Relaxed surfaces of Te5Sb (P-3m1)

Miller indices refer to the conventional cell with roughly a = 4.2 Å, c = 73.9 Å. A slab's termination, or an adsorbate's site, needn't be the most stable one. Unless it was free, the lattice is the bulk crystal's, which may come from another functional.

A (0001) slab (6 Sb and 30 Te atoms), relaxed in r2SCAN+D4 with the first 30 atoms held:
36
Lattice="4.2606 0 0 -2.1303 3.6898 0 0 0 86.9865" pbc="T T F"
Sb 0 0 12.834
Te 0 2.46 14.543
Te 2.13 1.23 17.459
Te 0 0 19.271
Te 0 2.46 21.077
Te 2.13 1.23 23.814
Te 0 0 25.636
Te 0 2.46 27.457
Te 2.13 1.23 30.135
Te 0 0 31.962
Te 0 2.46 33.788
Te 2.13 1.23 36.442
Te 0 0 38.27
Te 0 2.46 40.098
Te 2.13 1.23 42.752
Te 0 0 44.579
Te 0 2.46 46.405
Te 2.13 1.23 49.084
Te 0 0 50.904
Te 0 2.46 52.727
Te 2.13 1.23 55.464
Te 0 0 57.27
Te 0 2.46 59.081
Te 2.13 1.23 61.997
Sb 0 0 63.706
Te 0 2.46 65.704
Sb 2.13 1.23 67.691
Te 0 0 69.4
Te 0 2.46 72.454
Sb 2.13 1.23 74.16
Te 0 0 7.15
Sb 0 2.46 8.849
Te 2.13 1.23 10.841
Te 0 0 76.144
Sb 0 2.46 78.138
Te 2.13 1.23 79.834

A (0001) slab (6 Sb and 30 Te atoms), relaxed in r2SCAN+D4 with the first 30 atoms held:
36
Lattice="4.2606 0 0 -2.1303 3.6898 0 0 0 87.1239" pbc="T T F"
Te 2.13 1.23 13.494
Te 0 0 15.316
Te 0 2.46 17.137
Te 2.13 1.23 19.816
Te 0 0 21.642
Te 0 2.46 23.469
Te 2.13 1.23 26.123
Te 0 0 27.951
Te 0 2.46 29.779
Te 2.13 1.23 32.433
Te 0 0 34.259
Te 0 2.46 36.085
Te 2.13 1.23 38.764
Te 0 0 40.585
Te 0 2.46 42.407
Te 2.13 1.23 45.144
Te 0 0 46.95
Te 0 2.46 48.762
Te 2.13 1.23 51.678
Sb 0 0 53.387
Te 0 2.46 55.385
Sb 2.13 1.23 57.372
Te 0 0 59.081
Te 0 2.46 62.135
Sb 2.13 1.23 63.841
Te 0 0 65.831
Sb 0 2.46 67.821
Te 2.13 1.23 69.527
Te 0 0 72.581
Sb 0 2.46 74.29
Te 2.13 1.23 7.221
Te 0 0 9.013
Te 0 2.46 10.826
Te 2.13 1.23 76.272
Sb 0 0 78.267
Te 0 2.46 79.963

A (10-12) slab (24 Sb and 120 Te atoms), relaxed in r2SCAN+D4 with the first 52 atoms held:
144
Lattice="4.2606 0 0 0 76.1187 0 0 0 28.934" pbc="T T F"
Te 0 71.247 11.854
Te 0 22.359 12.035
Te 2.13 60.721 12.064
Sb 2.13 11.312 12.195
Te 0 49.561 12.213
Sb 0 0.789 12.405
Te 2.13 38.687 12.39
Te 0 28.651 12.648
Sb 2.13 66.388 12.616
Te 2.13 17.718 12.819
Te 0 55.896 12.83
Sb 0 7.227 13.032
Te 2.13 44.963 13.001
Sb 2.13 72.826 13.244
Te 0 34.928 13.259
Te 2.13 24.054 13.436
Sb 0 62.303 13.454
Te 0 12.894 13.584
Te 2.13 51.255 13.614
Te 2.13 2.367 13.795
Te 0 41.208 13.871
Te 2.13 30.35 14.049
Te 0 67.97 14.006
Te 0 19.397 14.218
Te 2.13 57.58 14.23
Te 2.13 9.085 14.449
Te 0 47.51 14.485
Te 2.13 36.628 14.661
Te 0 74.688 14.661
Te 0 25.747 14.836
Te 2.13 64.172 14.872
Te 2.13 15.677 15.091
Te 0 53.86 15.103
Te 0 5.287 15.315
Te 2.13 42.907 15.272
Te 0 32.049 15.45
Te 2.13 70.89 15.526
Te 2.13 22.002 15.707
Te 0 60.363 15.737
Sb 0 10.954 15.867
Te 2.13 49.203 15.886
Sb 2.13 0.431 16.078
Te 0 38.329 16.062
Te 2.13 28.294 16.32
Sb 0 66.03 16.289
Te 0 17.361 16.491
Te 2.13 55.539 16.503
Sb 2.13 6.869 16.705
Te 0 44.606 16.673
Te 2.13 34.57 16.932
Sb 0 72.468 16.916
Te 0 23.696 17.108
Te 2.13 39.903 6.522
Te 0 48.604 6.955
Te 0 26.067 7.177
Te 0 75.3 7.269
Te 2.13 64.823 7.517
Te 2.13 16.484 7.65
Te 0 5.542 7.922
Te 0 54.296 7.901
Te 2.13 71.522 8.044
Te 0 40.759 8.211
Te 0 61.05 8.248
Te 2.13 22.624 8.251
Te 2.13 43.907 8.26
Te 2.13 27.613 8.538
Te 2.13 49.789 8.532
Sb 2.13 0.713 8.696
Sb 0 11.717 8.717
Te 2.13 36.358 8.834
Sb 0 66.387 8.938
Sb 2.13 6.929 9.21
Te 0 17.754 9.214
Te 2.13 55.811 9.242
Sb 0 73.033 9.223
Te 0 45.531 9.263
Sb 2.13 62.562 9.417
Te 0 24.101 9.616
Te 2.13 13.314 9.841
Te 0 29.459 9.992
Te 0 33.875 9.973
Te 0 51.584 10.025
Te 2.13 31.961 10.057
Te 0 2.571 10.242
Te 0 37.473 10.515
Te 0 57.706 10.535
Te 2.13 68.205 10.499
Te 0 9.629 10.583
Te 2.13 19.597 10.588
Te 2.13 41.136 10.606
Te 2.13 47.702 10.78
Te 2.13 25.956 11.04
Te 2.13 75.092 10.961
Te 0 64.598 11.181
Te 0 15.885 11.479
Te 2.13 53.982 11.65
Te 2.13 5.508 11.701
Te 0 43.186 11.805
Sb 2.13 62.064 17.005
Te 0 51.072 17.11
Te 2.13 12.445 17.214
Te 0 2.155 17.405
Te 2.13 40.997 17.522
Te 2.13 19.343 17.634
Te 2.13 67.597 17.816
Te 0 57.328 17.916
Te 0 29.715 17.969
Te 2.13 25.759 18.141
Te 2.13 47.303 18.14
Te 0 8.664 18.171
Te 0 33.514 18.625
Te 0 37.362 18.649
Te 2.13 74.148 18.576
Te 2.13 53.589 18.724
Te 0 63.703 18.659
Te 0 15.445 18.818
Te 2.13 5.077 18.856
Te 0 42.726 19.093
Te 0 70.44 19.22
Te 0 21.122 19.41
Te 0 49.201 19.447
Te 2.13 60.033 19.447
Te 2.13 31.126 19.51
Sb 0 0.758 19.904
Sb 2.13 10.682 19.93
Te 2.13 39.083 20.077
Te 0 55.448 20.122
Te 2.13 17.122 20.152
Sb 2.13 65.999 20.238
Sb 0 6.898 20.415
Te 2.13 44.252 20.417
Sb 2.13 72.026 20.373
Te 2.13 22.737 20.499
Sb 0 61.62 20.555
Te 0 25.817 20.667
Te 2.13 50.649 20.849
Te 0 12.208 21.095
Te 2.13 2.163 21.182
Te 0 18.85 21.394
Te 0 40.761 21.37
Te 0 67.288 21.636
Te 2.13 56.704 21.685
Te 2.13 8.45 21.852
Te 2.13 26.502 22.424

A (10-12) slab (24 Sb and 120 Te atoms), relaxed in r2SCAN+D4 with the first 52 atoms held:
144
Lattice="4.2606 0 0 0 76.1187 0 0 0 28.934" pbc="T T F"
Te 0 71.247 11.854
Te 0 22.359 12.035
Te 2.13 60.721 12.064
Sb 2.13 11.312 12.195
Te 0 49.561 12.213
Sb 0 0.789 12.405
Te 2.13 38.687 12.39
Te 0 28.651 12.648
Sb 2.13 66.388 12.616
Te 2.13 17.718 12.819
Te 0 55.896 12.83
Sb 0 7.227 13.032
Te 2.13 44.963 13.001
Sb 2.13 72.826 13.244
Te 0 34.928 13.259
Te 2.13 24.054 13.436
Sb 0 62.303 13.454
Te 0 12.894 13.584
Te 2.13 51.255 13.614
Te 2.13 2.367 13.795
Te 0 41.208 13.871
Te 2.13 30.35 14.049
Te 0 67.97 14.006
Te 0 19.397 14.218
Te 2.13 57.58 14.23
Te 2.13 9.085 14.449
Te 0 47.51 14.485
Te 2.13 36.628 14.661
Te 0 74.688 14.661
Te 0 25.747 14.836
Te 2.13 64.172 14.872
Te 2.13 15.677 15.091
Te 0 53.86 15.103
Te 0 5.287 15.315
Te 2.13 42.907 15.272
Te 0 32.049 15.45
Te 2.13 70.89 15.526
Te 2.13 22.002 15.707
Te 0 60.363 15.737
Sb 0 10.954 15.867
Te 2.13 49.203 15.886
Sb 2.13 0.431 16.078
Te 0 38.329 16.062
Te 2.13 28.294 16.32
Sb 0 66.03 16.289
Te 0 17.361 16.491
Te 2.13 55.539 16.503
Sb 2.13 6.869 16.705
Te 0 44.606 16.673
Te 2.13 34.57 16.932
Sb 0 72.468 16.916
Te 0 23.696 17.108
Te 2.13 40.058 6.433
Te 0 48.582 6.973
Te 0 26.025 7.162
Te 0 75.293 7.266
Te 2.13 64.827 7.515
Te 2.13 16.468 7.645
Te 0 5.528 7.925
Te 0 54.262 7.913
Te 2.13 71.524 8.042
Te 0 40.847 8.154
Te 0 61.056 8.246
Te 2.13 22.588 8.251
Te 2.13 43.911 8.285
Te 2.13 27.586 8.516
Te 2.13 49.786 8.532
Sb 2.13 0.712 8.692
Sb 0 11.725 8.721
Te 2.13 36.239 8.934
Sb 0 66.385 8.938
Sb 2.13 6.92 9.213
Te 0 17.742 9.209
Te 2.13 55.795 9.24
Sb 0 73.036 9.222
Te 0 45.544 9.293
Sb 2.13 62.563 9.423
Te 0 24.079 9.601
Te 2.13 13.321 9.853
Te 0 29.411 9.979
Te 0 33.807 10.012
Te 0 51.584 10.021
Te 2.13 31.897 10.097
Te 0 2.568 10.241
Te 0 57.692 10.518
Te 2.13 68.205 10.494
Te 0 9.63 10.578
Te 2.13 19.589 10.576
Te 0 37.425 10.571
Te 2.13 41.125 10.587
Te 2.13 47.703 10.796
Te 2.13 25.925 11.033
Te 2.13 75.093 10.957
Te 0 64.598 11.181
Te 0 15.883 11.479
Te 2.13 5.503 11.705
Te 2.13 53.978 11.661
Te 0 43.172 11.796
Sb 2.13 62.059 17.007
Te 0 51.07 17.111
Te 2.13 12.442 17.218
Te 0 2.16 17.401
Te 2.13 41.004 17.531
Te 2.13 19.347 17.634
Te 2.13 67.601 17.811
Te 0 57.335 17.916
Te 0 29.713 17.96
Te 2.13 25.76 18.148
Te 0 8.66 18.172
Te 2.13 47.309 18.152
Te 0 33.508 18.627
Te 0 37.359 18.646
Te 2.13 74.139 18.579
Te 2.13 53.606 18.733
Te 0 63.703 18.659
Te 0 15.452 18.8
Te 2.13 5.074 18.858
Te 0 42.735 19.091
Te 0 70.43 19.207
Te 0 21.147 19.386
Te 2.13 60.036 19.444
Te 2.13 31.132 19.506
Te 0 49.206 19.451
Sb 0 0.759 19.898
Sb 2.13 10.678 19.925
Te 2.13 17.143 20.142
Te 2.13 39.077 20.08
Te 0 55.467 20.126
Sb 2.13 66.006 20.235
Sb 0 6.895 20.416
Te 2.13 44.262 20.413
Sb 2.13 72.01 20.368
Te 2.13 22.748 20.489
Sb 0 61.619 20.555
Te 0 25.78 20.67
Te 2.13 50.667 20.845
Te 0 12.199 21.093
Te 2.13 2.159 21.181
Te 0 18.834 21.395
Te 0 40.742 21.367
Te 0 67.298 21.633
Te 2.13 56.725 21.689
Te 2.13 8.443 21.854
Te 2.13 26.447 22.43

A (10-13) slab (24 Sb and 120 Te atoms), relaxed in r2SCAN+D4 with the first 77 atoms held:
144
Lattice="4.2606 0 0 2.1303 76.5646 0 0 0 31.8031" pbc="T T F"
Sb 4.261 10.179 12.202
Te 2.13 35.882 12.229
Sb 4.261 61.584 12.255
Sb 2.13 72.106 12.549
Te 2.13 21.221 12.573
Te 4.261 46.759 12.575
Sb 2.13 6.058 12.843
Te 4.261 31.269 12.798
Te 2.13 56.83 12.803
Te 4.261 16.548 13.133
Te 2.13 42.124 13.141
Te 4.261 67.218 13.078
Te 4.261 1.168 13.372
Te 2.13 27.477 13.487
Te 4.261 53.072 13.497
Te 2.13 11.693 13.666
Te 4.261 37.513 13.71
Te 2.13 63.383 13.761
Te 4.261 22.847 14.053
Te 2.13 48.383 14.055
Te 4.261 73.897 14.054
Te 4.261 7.847 14.347
Te 2.13 33.717 14.398
Te 4.261 59.537 14.442
Te 2.13 18.158 14.611
Te 4.261 43.753 14.622
Te 2.13 70.062 14.737
Te 2.13 4.012 15.03
Te 4.261 29.106 14.968
Te 2.13 54.682 14.976
Te 4.261 14.401 15.305
Te 2.13 39.961 15.311
Sb 4.261 65.172 15.265
Te 2.13 24.471 15.533
Te 4.261 50.009 15.536
Sb 2.13 75.689 15.559
Sb 2.13 9.646 15.853
Te 4.261 35.348 15.88
Sb 2.13 61.051 15.906
Te 4.261 20.688 16.224
Te 2.13 46.226 16.226
Sb 4.261 71.572 16.2
Te 2.13 30.736 16.449
Sb 4.261 5.525 16.494
Te 4.261 56.296 16.454
Te 2.13 66.685 16.729
Te 2.13 16.015 16.784
Te 4.261 41.59 16.792
Te 2.13 0.635 17.023
Te 4.261 26.943 17.138
Te 2.13 52.539 17.149
Te 4.261 11.159 17.317
Te 2.13 36.979 17.361
Te 4.261 62.85 17.412
Te 2.13 22.313 17.704
Te 4.261 47.85 17.706
Te 2.13 73.364 17.705
Te 2.13 7.313 17.998
Te 4.261 33.184 18.049
Te 2.13 59.004 18.093
Te 4.261 17.624 18.262
Te 2.13 43.22 18.273
Te 4.261 69.529 18.388
Te 2.13 28.573 18.619
Te 4.261 54.148 18.627
Te 4.261 3.478 18.681
Sb 2.13 64.638 18.916
Te 2.13 13.867 18.956
Te 4.261 39.427 18.962
Te 4.261 23.937 19.184
Te 2.13 49.475 19.187
Sb 4.261 75.155 19.21
Sb 4.261 9.112 19.504
Te 2.13 34.815 19.531
Sb 4.261 60.517 19.557
Te 2.13 20.154 19.875
Sb 2.13 71.039 19.852
Te 4.261 60.148 7.301
Te 2.13 70.659 7.598
Te 2.13 4.843 7.859
Te 2.13 41.058 8.093
Te 4.261 15.11 8.204
Sb 2.13 61.623 8.496
Sb 4.261 72.137 8.794
Te 4.261 21.714 8.938
Sb 4.261 6.267 9.128
Te 2.13 46.882 9.07
Te 2.13 16.596 9.548
Te 4.261 42.399 9.525
Te 4.261 28.032 9.868
Te 2.13 53.655 9.854
Te 4.261 63.824 10.158
Te 2.13 23.101 10.409
Te 4.261 48.553 10.379
Te 2.13 74.341 10.445
Te 2.13 8.428 10.832
Te 4.261 18.488 10.946
Te 4.261 34.307 10.878
Te 2.13 60.008 10.87
Te 2.13 44.27 11.034
Te 4.261 70.528 11.166
Te 4.261 4.524 11.413
Te 2.13 29.416 11.355
Te 4.261 55.005 11.359
Te 2.13 14.794 11.743
Sb 2.13 65.415 11.658
Te 4.261 40.36 11.756
Te 2.13 50.351 11.763
Te 4.261 24.883 11.894
Sb 4.261 75.931 11.953
Te 4.261 30.485 19.792
Te 4.261 45.809 19.847
Te 2.13 55.92 19.993
Sb 2.13 5.281 20.1
Te 4.261 15.699 20.389
Te 2.13 41.278 20.394
Te 4.261 66.166 20.355
Te 4.261 0.126 20.633
Te 4.261 52.239 20.831
Te 2.13 10.686 20.893
Te 2.13 62.267 20.928
Te 2.13 26.695 21.02
Te 4.261 36.436 21.082
Te 4.261 72.81 21.217
Te 4.261 21.971 21.323
Te 2.13 47.597 21.341
Te 4.261 6.871 21.601
Te 2.13 32.549 21.709
Te 2.13 17.134 21.847
Te 4.261 42.709 21.864
Te 2.13 54.143 22.208
Te 4.261 28.494 22.26
Sb 4.261 64.423 22.639
Te 2.13 23.357 22.799
Te 4.261 48.969 22.822
Sb 2.13 74.96 22.927
Te 4.261 34.475 23.218
Sb 2.13 9.069 23.266
Te 2.13 30.256 23.524
Te 4.261 55.662 23.518
Te 2.13 65.848 23.906
Te 4.261 76.397 24.183
Te 4.261 10.543 24.462
Te 2.13 35.846 24.648
